Relaxed structures from a DFT study of Ru(CH3C(CH2)CHC(CH2)CH2) adsorbed on Ru(10-15)

They can include metastable forms and reference structures, such as a clean host or a free molecule. Learned potentials proposed many of the starting structures, and made any amorphous part.

A slab (C7H10Ru81), relaxed in rev-vdW-DF2 with the first 40 atoms held:
98
Lattice="12.5651 0 0 -1.1695 10.7792 0 0 0 25" pbc="T T F"
Ru 6.883 0.747 6
Ru 6.591 3.442 6
Ru 6.299 6.136 6
Ru 6.006 8.831 6
Ru 0.308 0.034 6.134
Ru 0.016 2.728 6.134
Ru -0.276 5.423 6.134
Ru -0.569 8.118 6.134
Ru 4.544 1.856 6.803
Ru 4.252 4.551 6.803
Ru 3.96 7.246 6.803
Ru 3.667 9.941 6.803
Ru 10.535 1.143 6.937
Ru 10.242 3.838 6.937
Ru 9.95 6.533 6.937
Ru 9.657 9.227 6.937
Ru 2.498 0.271 7.607
Ru 2.205 2.966 7.607
Ru 1.913 5.661 7.607
Ru 1.621 8.355 7.607
Ru 8.196 2.252 7.741
Ru 7.903 4.947 7.741
Ru 7.611 7.642 7.741
Ru 7.318 10.337 7.741
Ru 0.159 1.381 8.411
Ru -0.134 4.075 8.411
Ru -0.426 6.77 8.411
Ru -0.718 9.465 8.411
Ru 6.149 0.667 8.544
Ru 5.857 3.362 8.544
Ru 5.564 6.057 8.544
Ru 5.272 8.752 8.544
Ru 10.385 2.49 9.214
Ru 10.092 5.185 9.214
Ru 9.8 7.88 9.214
Ru 9.508 10.574 9.214
Ru 3.81 1.777 9.348
Ru 3.518 4.471 9.348
Ru 3.225 7.166 9.348
Ru 2.933 9.861 9.348
Ru 8.351 0.904 10.01
Ru 8.052 3.591 10.004
Ru 7.747 6.299 10.009
Ru 7.462 8.999 10.004
Ru 1.769 0.192 10.115
Ru 1.474 2.884 10.111
Ru 1.174 5.582 10.118
Ru 0.891 8.277 10.124
Ru 5.996 2.012 10.8
Ru 5.695 4.704 10.773
Ru 5.411 7.411 10.787
Ru 5.122 10.106 10.794
Ru 11.971 1.297 10.942
Ru 11.687 3.994 10.939
Ru 11.396 6.693 10.934
Ru 11.104 9.374 10.946
Ru 3.637 3.12 11.636
Ru 3.333 5.825 11.628
Ru 3.933 0.434 11.665
Ru 9.629 2.4 11.738
Ru 9.344 5.05 11.726
Ru 9.044 7.851 11.741
Ru 3.054 8.507 11.661
Ru 8.756 10.49 11.737
Ru 1.574 1.534 12.33
Ru 1.313 4.211 12.323
Ru 0.983 6.92 12.335
Ru 0.724 9.643 12.335
Ru 7.298 3.503 12.445
Ru 7.548 0.824 12.47
Ru 6.986 6.213 12.468
Ru 6.666 8.918 12.469
Ru 11.903 2.666 13.084
Ru 11.529 5.354 13.098
Ru 11.235 8.003 13.111
Ru 11.031 10.721 13.086
Ru 4.439 10.034 13.224
Ru 5.325 1.93 13.264
Ru 5.035 4.66 13.314
Ru 4.729 7.364 13.253
Ru 9.236 6.391 13.843
C 5 5.975 15.132
C 5.438 3.566 15.187
H 7.996 4.133 15.152
C 6.008 4.921 15.221
C 7.464 5.088 15.258
H 5.356 7.018 15.298
H 6.151 2.739 15.367
H 7.147 8.006 15.531
H 4.04 5.786 15.627
H 4.483 3.429 15.709
C 8.255 6.142 15.81
C 9.679 5.948 15.914
H 10.077 4.929 15.958
C 7.662 7.435 16.321
H 10.252 6.684 16.481
H 8.452 8.079 16.728
H 6.934 7.232 17.125

A slab (C7H10Ru81), relaxed in rev-vdW-DF2 with the first 40 atoms held:
98
Lattice="12.5651 0 0 -1.1695 10.7792 0 0 0 25" pbc="T T F"
Ru 6.883 0.747 6
Ru 6.591 3.442 6
Ru 6.299 6.136 6
Ru 6.006 8.831 6
Ru 0.308 0.034 6.134
Ru 0.016 2.728 6.134
Ru -0.276 5.423 6.134
Ru -0.569 8.118 6.134
Ru 4.544 1.856 6.803
Ru 4.252 4.551 6.803
Ru 3.96 7.246 6.803
Ru 3.667 9.941 6.803
Ru 10.535 1.143 6.937
Ru 10.242 3.838 6.937
Ru 9.95 6.533 6.937
Ru 9.657 9.227 6.937
Ru 2.498 0.271 7.607
Ru 2.205 2.966 7.607
Ru 1.913 5.661 7.607
Ru 1.621 8.355 7.607
Ru 8.196 2.252 7.741
Ru 7.903 4.947 7.741
Ru 7.611 7.642 7.741
Ru 7.318 10.337 7.741
Ru 0.159 1.381 8.411
Ru -0.134 4.075 8.411
Ru -0.426 6.77 8.411
Ru -0.718 9.465 8.411
Ru 6.149 0.667 8.544
Ru 5.857 3.362 8.544
Ru 5.564 6.057 8.544
Ru 5.272 8.752 8.544
Ru 10.385 2.49 9.214
Ru 10.092 5.185 9.214
Ru 9.8 7.88 9.214
Ru 9.508 10.574 9.214
Ru 3.81 1.777 9.348
Ru 3.518 4.471 9.348
Ru 3.225 7.166 9.348
Ru 2.933 9.861 9.348
Ru 8.345 0.907 10.005
Ru 8.052 3.599 10.013
Ru 7.755 6.3 10.021
Ru 7.447 8.999 9.999
Ru 1.77 0.194 10.126
Ru 1.479 2.88 10.114
Ru 1.179 5.585 10.122
Ru 0.886 8.272 10.127
Ru 6.001 2.01 10.805
Ru 5.718 4.711 10.793
Ru 5.417 7.402 10.793
Ru 5.125 10.105 10.803
Ru 11.698 3.987 10.932
Ru 11.396 6.698 10.94
Ru 11.968 1.298 10.952
Ru 11.102 9.377 10.955
Ru 3.927 0.426 11.646
Ru 3.638 3.113 11.647
Ru 3.339 5.822 11.647
Ru 9.635 2.41 11.719
Ru 9.359 5.035 11.722
Ru 9.049 7.897 11.711
Ru 3.046 8.505 11.65
Ru 8.748 10.493 11.727
Ru 1.564 1.539 12.335
Ru 1.336 4.221 12.309
Ru 0.996 6.918 12.331
Ru 0.718 9.636 12.332
Ru 7.555 0.818 12.474
Ru 7.252 3.505 12.486
Ru 6.668 8.908 12.479
Ru 6.95 6.187 12.559
Ru 11.914 2.664 13.145
Ru 11.559 5.319 13.122
Ru 11.244 8.032 13.143
Ru 11.023 10.732 13.098
Ru 5.317 1.936 13.238
Ru 5.022 4.638 13.233
Ru 4.734 7.33 13.236
Ru 4.433 10.026 13.234
Ru 9.225 6.39 13.791
H 10.002 2.953 15.009
C 11.068 2.755 15.149
C 11.719 5.255 15.289
C 10.52 7.429 15.311
H 11.541 7.893 15.27
C 11.987 3.825 15.353
H 1.575 4.13 15.492
H 0.04 5.851 15.541
H 11.293 1.803 15.641
C 10.476 5.996 15.567
H 1.069 2.437 15.704
C 9.156 5.496 15.799
H 9.793 8.07 15.823
C 0.79 3.479 15.908
H 8.965 4.428 15.887
H 8.462 6.135 16.354
H 0.775 3.634 17.002

A slab (C7H10Ru81), relaxed in rev-vdW-DF2 with the first 40 atoms held:
98
Lattice="12.5651 0 0 -1.1695 10.7792 0 0 0 25" pbc="T T F"
Ru 6.883 0.747 6
Ru 6.591 3.442 6
Ru 6.299 6.136 6
Ru 6.006 8.831 6
Ru 0.308 0.034 6.134
Ru 0.016 2.728 6.134
Ru -0.276 5.423 6.134
Ru -0.569 8.118 6.134
Ru 4.544 1.856 6.803
Ru 4.252 4.551 6.803
Ru 3.96 7.246 6.803
Ru 3.667 9.941 6.803
Ru 10.535 1.143 6.937
Ru 10.242 3.838 6.937
Ru 9.95 6.533 6.937
Ru 9.657 9.227 6.937
Ru 2.498 0.271 7.607
Ru 2.205 2.966 7.607
Ru 1.913 5.661 7.607
Ru 1.621 8.355 7.607
Ru 8.196 2.252 7.741
Ru 7.903 4.947 7.741
Ru 7.611 7.642 7.741
Ru 7.318 10.337 7.741
Ru 0.159 1.381 8.411
Ru -0.134 4.075 8.411
Ru -0.426 6.77 8.411
Ru -0.718 9.465 8.411
Ru 6.149 0.667 8.544
Ru 5.857 3.362 8.544
Ru 5.564 6.057 8.544
Ru 5.272 8.752 8.544
Ru 10.385 2.49 9.214
Ru 10.092 5.185 9.214
Ru 9.8 7.88 9.214
Ru 9.508 10.574 9.214
Ru 3.81 1.777 9.348
Ru 3.518 4.471 9.348
Ru 3.225 7.166 9.348
Ru 2.933 9.861 9.348
Ru 8.338 0.898 10.003
Ru 8.041 3.596 10.019
Ru 7.764 6.305 10.009
Ru 7.474 8.991 10.007
Ru 1.767 0.189 10.112
Ru 1.468 2.886 10.119
Ru 1.18 5.582 10.121
Ru 0.892 8.279 10.115
Ru 5.999 2.011 10.789
Ru 5.694 4.71 10.782
Ru 5.408 7.406 10.791
Ru 5.123 10.095 10.792
Ru 11.977 1.307 10.947
Ru 11.691 3.992 10.933
Ru 11.395 6.687 10.939
Ru 11.094 9.386 10.944
Ru 3.928 0.422 11.647
Ru 3.629 3.124 11.624
Ru 3.344 5.801 11.648
Ru 9.643 2.356 11.739
Ru 9.326 5.152 11.735
Ru 9.044 7.806 11.736
Ru 3.057 8.501 11.664
Ru 8.752 10.496 11.735
Ru 1.605 1.516 12.331
Ru 1.283 4.23 12.33
Ru 1.013 6.947 12.333
Ru 0.696 9.617 12.333
Ru 6.989 6.243 12.44
Ru 7.546 0.806 12.469
Ru 7.28 3.517 12.491
Ru 6.667 8.903 12.465
Ru 11.822 2.677 13.107
Ru 11.53 5.322 13.097
Ru 11.324 8.033 13.084
Ru 11.026 10.756 13.087
Ru 5.301 1.882 13.249
Ru 4.727 7.335 13.237
Ru 4.439 10.012 13.222
Ru 5.075 4.626 13.354
Ru 9.517 3.851 13.861
H 8.072 6.767 14.829
C 5.217 3.2 15.081
C 6.151 4.317 15.244
H 5.677 2.179 15.259
C 7.591 4.004 15.341
C 5.478 5.6 15.308
H 6.064 6.508 15.463
H 7.745 2.943 15.58
H 4.241 3.28 15.574
C 8.688 4.853 15.682
C 8.597 6.353 15.708
H 9.602 6.799 15.709
H 4.512 5.607 15.824
C 9.947 4.217 15.947
H 10.786 4.84 16.26
H 9.96 3.197 16.353
H 8.068 6.69 16.617

A slab (C7H10Ru81), relaxed in rev-vdW-DF2 with the first 40 atoms held:
98
Lattice="12.5651 0 0 -1.1695 10.7792 0 0 0 25" pbc="T T F"
Ru 6.883 0.747 6
Ru 6.591 3.442 6
Ru 6.299 6.136 6
Ru 6.006 8.831 6
Ru 0.308 0.034 6.134
Ru 0.016 2.728 6.134
Ru -0.276 5.423 6.134
Ru -0.569 8.118 6.134
Ru 4.544 1.856 6.803
Ru 4.252 4.551 6.803
Ru 3.96 7.246 6.803
Ru 3.667 9.941 6.803
Ru 10.535 1.143 6.937
Ru 10.242 3.838 6.937
Ru 9.95 6.533 6.937
Ru 9.657 9.227 6.937
Ru 2.498 0.271 7.607
Ru 2.205 2.966 7.607
Ru 1.913 5.661 7.607
Ru 1.621 8.355 7.607
Ru 8.196 2.252 7.741
Ru 7.903 4.947 7.741
Ru 7.611 7.642 7.741
Ru 7.318 10.337 7.741
Ru 0.159 1.381 8.411
Ru -0.134 4.075 8.411
Ru -0.426 6.77 8.411
Ru -0.718 9.465 8.411
Ru 6.149 0.667 8.544
Ru 5.857 3.362 8.544
Ru 5.564 6.057 8.544
Ru 5.272 8.752 8.544
Ru 10.385 2.49 9.214
Ru 10.092 5.185 9.214
Ru 9.8 7.88 9.214
Ru 9.508 10.574 9.214
Ru 3.81 1.777 9.348
Ru 3.518 4.471 9.348
Ru 3.225 7.166 9.348
Ru 2.933 9.861 9.348
Ru 8.334 0.905 10.011
Ru 8.047 3.608 10.008
Ru 7.765 6.29 10.007
Ru 7.467 8.988 10.013
Ru 1.766 0.193 10.132
Ru 1.474 2.883 10.126
Ru 1.186 5.583 10.127
Ru 0.891 8.273 10.115
Ru 6.004 2.012 10.796
Ru 5.709 4.716 10.8
Ru 5.417 7.4 10.801
Ru 5.126 10.098 10.79
Ru 11.983 1.32 10.924
Ru 11.105 9.377 10.94
Ru 11.689 3.987 10.952
Ru 11.383 6.697 10.959
Ru 3.926 0.432 11.644
Ru 3.344 5.811 11.645
Ru 3.057 8.508 11.645
Ru 9.63 2.471 11.717
Ru 3.629 3.117 11.651
Ru 9.337 5.09 11.732
Ru 9.031 7.799 11.728
Ru 8.757 10.433 11.714
Ru 1.575 1.525 12.331
Ru 1.302 4.252 12.332
Ru 1.015 6.899 12.323
Ru 0.749 9.64 12.317
Ru 7.25 3.52 12.484
Ru 6.968 6.211 12.472
Ru 6.664 8.895 12.482
Ru 7.53 0.818 12.556
Ru 11.812 2.654 13.145
Ru 11.621 5.329 13.093
Ru 10.932 10.723 13.091
Ru 5.312 1.943 13.239
Ru 5.018 4.637 13.235
Ru 4.73 7.323 13.235
Ru 11.336 8.057 13.162
Ru 4.441 10.028 13.233
Ru 9.766 1.114 13.812
H 9.008 8.506 14.773
C 10.021 8.131 14.925
C -0.181 8.354 15.097
H 12.148 2.393 15.192
H 0.738 8.948 15.15
C 11.116 9.029 15.197
C 11.077 10.494 15.233
C 11.117 1.956 15.347
H 10.07 7.124 15.352
H 0.638 0.177 15.51
C 11.064 0.524 15.522
H -0.093 7.351 15.523
H 7.758 10.702 15.484
H 10.492 2.599 15.976
C 8.645 10.763 16.186
H 8.784 9.746 16.568
H 9.493 0.652 16.998

A slab (C7H10Ru81), relaxed in rev-vdW-DF2 with the first 40 atoms held:
98
Lattice="12.5651 0 0 -1.1695 10.7792 0 0 0 25" pbc="T T F"
Ru 6.883 0.747 6
Ru 6.591 3.442 6
Ru 6.299 6.136 6
Ru 6.006 8.831 6
Ru 0.308 0.034 6.134
Ru 0.016 2.728 6.134
Ru -0.276 5.423 6.134
Ru -0.569 8.118 6.134
Ru 4.544 1.856 6.803
Ru 4.252 4.551 6.803
Ru 3.96 7.246 6.803
Ru 3.667 9.941 6.803
Ru 10.535 1.143 6.937
Ru 10.242 3.838 6.937
Ru 9.95 6.533 6.937
Ru 9.657 9.227 6.937
Ru 2.498 0.271 7.607
Ru 2.205 2.966 7.607
Ru 1.913 5.661 7.607
Ru 1.621 8.355 7.607
Ru 8.196 2.252 7.741
Ru 7.903 4.947 7.741
Ru 7.611 7.642 7.741
Ru 7.318 10.337 7.741
Ru 0.159 1.381 8.411
Ru -0.134 4.075 8.411
Ru -0.426 6.77 8.411
Ru -0.718 9.465 8.411
Ru 6.149 0.667 8.544
Ru 5.857 3.362 8.544
Ru 5.564 6.057 8.544
Ru 5.272 8.752 8.544
Ru 10.385 2.49 9.214
Ru 10.092 5.185 9.214
Ru 9.8 7.88 9.214
Ru 9.508 10.574 9.214
Ru 3.81 1.777 9.348
Ru 3.518 4.471 9.348
Ru 3.225 7.166 9.348
Ru 2.933 9.861 9.348
Ru 8.345 0.903 10.006
Ru 8.045 3.59 10.005
Ru 7.755 6.297 10.019
Ru 7.462 8.993 10.002
Ru 1.772 0.195 10.117
Ru 1.478 2.882 10.115
Ru 1.183 5.585 10.13
Ru 0.883 8.271 10.12
Ru 6.002 2.01 10.803
Ru 5.711 4.71 10.792
Ru 5.416 7.406 10.791
Ru 5.121 10.102 10.804
Ru 11.958 1.306 10.935
Ru 11.679 4.005 10.944
Ru 11.39 6.685 10.939
Ru 11.104 9.378 10.949
Ru 3.932 0.43 11.646
Ru 3.635 3.12 11.642
Ru 3.339 5.817 11.646
Ru 3.049 8.505 11.648
Ru 9.63 2.402 11.734
Ru 9.344 5.028 11.721
Ru 9.049 7.866 11.728
Ru 8.765 10.487 11.72
Ru 1.557 1.524 12.329
Ru 1.307 4.214 12.326
Ru 1.002 6.9 12.329
Ru 0.736 9.667 12.311
Ru 7.554 0.818 12.473
Ru 7.252 3.508 12.482
Ru 6.944 6.191 12.536
Ru 6.663 8.912 12.479
Ru 11.898 2.693 13.093
Ru 11.51 5.329 13.109
Ru 11.073 10.732 13.137
Ru 5.317 1.934 13.236
Ru 5.015 4.632 13.231
Ru 4.736 7.326 13.232
Ru 11.339 8.066 13.188
Ru 4.438 10.025 13.234
Ru 9.232 6.404 13.813
C -0.158 8.286 15.124
H 0.675 8.995 15.128
C 10.878 10.278 15.207
C 11.093 8.824 15.289
C 9.92 7.971 15.421
H 8.985 8.543 15.359
H 0.099 7.303 15.511
H 9.882 10.608 15.536
H 0.284 0.095 15.669
H 11.713 5.604 15.789
C 8.426 6.113 15.765
C 9.769 6.624 15.894
H 7.568 6.785 15.877
H 8.235 5.077 16.052
C 10.868 5.774 16.481
H 10.472 4.786 16.751
H 11.278 6.244 17.391
